Relaxed point defects in ZnAsBa2GaO3 (P21/c)

Each is one defect in a periodic cell, named by the atoms that it adds and removes. Nearby atoms may have rearranged, and its site needn't be the most stable one. Unless it was free, the lattice is the bulk crystal's, which may come from another functional.

Ga in place of one Zn atom (As16Ba32Ga17O48Zn15, charge +1), relaxed in r2SCAN:
128
Lattice="0 11.8206 0 0.2863 5.9103 -11.618 -17.0798 0 -0.1116" pbc="T T T"
Zn -16.762 10.421 -11.722
Zn -16.764 16.177 -11.725
O -4.751 10.128 -11.625
O -4.756 16.041 -11.623
O -11.774 10.67 -11.292
O -11.784 16.584 -11.29
Ga -11.298 6.246 -10.368
Ga -11.297 12.156 -10.368
As -15.355 5.966 -10.264
Ba -9.727 9.078 -10.251
Ba -3.01 11.925 -10.25
Ba -9.729 14.988 -10.252
Ba -3.012 6.008 -10.24
O -9.443 6.113 -10.201
Ba -6.822 6.118 -10.192
As -1.192 8.866 -10.221
Ba -13.541 8.988 -10.187
O -7.106 9.056 -10.245
As -15.311 11.867 -10.242
O -9.442 12.023 -10.2
Ba -6.823 12.028 -10.193
As -1.253 14.796 -10.2
Ba -13.551 14.889 -10.198
O -7.108 14.97 -10.245
Ga -5.252 9.189 -10.075
Ga -5.253 15.098 -10.075
O -4.763 7.708 -9.152
O -4.775 13.614 -9.151
O -11.801 7.183 -8.818
Zn -16.782 10.344 -8.815
O -11.797 13.097 -8.82
Zn 0.192 4.432 -8.706
O -4.831 4.638 -8.72
O -4.825 10.545 -8.722
Zn 0.201 13.3 -8.723
Zn 0.213 7.384 -8.627
O -11.847 10.025 -8.388
O -11.854 15.939 -8.388
Ga -11.373 8.54 -7.461
Ga -11.375 14.454 -7.464
As -15.4 14.772 -7.362
Ba -9.801 5.705 -7.345
O -7.179 5.712 -7.34
Ba -13.627 5.807 -7.28
As -1.318 5.886 -7.278
O -9.517 8.668 -7.295
Ba -6.893 8.652 -7.285
As -15.379 8.83 -7.317
Ba -3.073 8.752 -7.336
Ba -9.8 11.615 -7.347
O -7.176 11.618 -7.34
Ba -13.622 11.722 -7.29
As -1.296 11.764 -7.32
O -9.519 14.583 -7.295
Ba -6.894 14.563 -7.288
Ba -3.074 14.662 -7.346
Ga -5.323 5.577 -7.168
Ga -5.32 11.485 -7.172
O -4.848 7.064 -6.244
O -4.842 12.969 -6.246
Zn -16.909 4.435 -5.916
O -11.87 7.599 -5.912
Zn -16.909 10.344 -5.913
O -11.873 13.514 -5.913
O -4.897 4.219 -5.817
Zn 0.131 7.395 -5.777
O -4.894 10.128 -5.816
Zn 0.141 13.298 -5.849
O -11.925 4.759 -5.483
O -11.919 10.668 -5.486
Ga -11.442 6.243 -4.558
Ga -11.442 12.154 -4.561
As -15.449 11.863 -4.451
As -1.391 2.978 -4.415
Ba -13.7 3.064 -4.392
O -7.25 3.149 -4.437
Ba -9.872 3.165 -4.444
As -15.477 5.924 -4.41
Ba -3.147 6.019 -4.438
O -9.587 6.108 -4.39
Ba -6.965 6.117 -4.384
As -1.375 8.919 -4.364
Ba -13.694 8.971 -4.385
Ba -9.87 9.078 -4.443
O -7.247 9.065 -4.433
Ba -3.143 11.928 -4.448
O -9.586 12.022 -4.394
Ba -6.963 12.028 -4.386
Ga -5.395 3.28 -4.268
Ga -5.391 9.192 -4.264
O -4.917 1.796 -3.343
O -4.919 7.706 -3.337
O -11.94 7.178 -3.007
Zn -16.928 10.346 -3.017
O -11.94 13.089 -3.009
Zn 0.07 13.302 -2.995
Zn 0.046 4.438 -2.913
O -4.972 4.637 -2.911
Zn 0.058 7.387 -2.898
O -4.962 10.552 -2.91
O -12.012 4.106 -2.575
O -11.99 10.022 -2.58
Ga -11.516 2.626 -1.655
Ga -11.515 8.536 -1.656
Ba -7.038 2.741 -1.48
O -9.662 2.762 -1.49
Ba -3.226 2.848 -1.545
As -15.569 2.907 -1.513
Ba -9.946 5.699 -1.537
O -7.323 5.707 -1.528
Ba -13.767 5.806 -1.475
As -1.468 5.884 -1.485
O -9.66 8.669 -1.486
Ba -7.04 8.651 -1.479
As -15.523 8.827 -1.528
Ba -3.225 8.754 -1.528
Ba -9.942 11.612 -1.538
O -7.323 11.62 -1.531
Ba -13.756 11.706 -1.489
As -1.406 11.818 -1.464
Ga -5.468 5.577 -1.361
Ga -5.469 11.487 -1.361
O -4.983 1.149 -0.439
O -4.994 7.062 -0.435
Ga -17.078 1.483 -0.115
O -12.016 1.692 -0.104
O -12.015 7.601 -0.104
Zn -0.014 7.39 -0.007
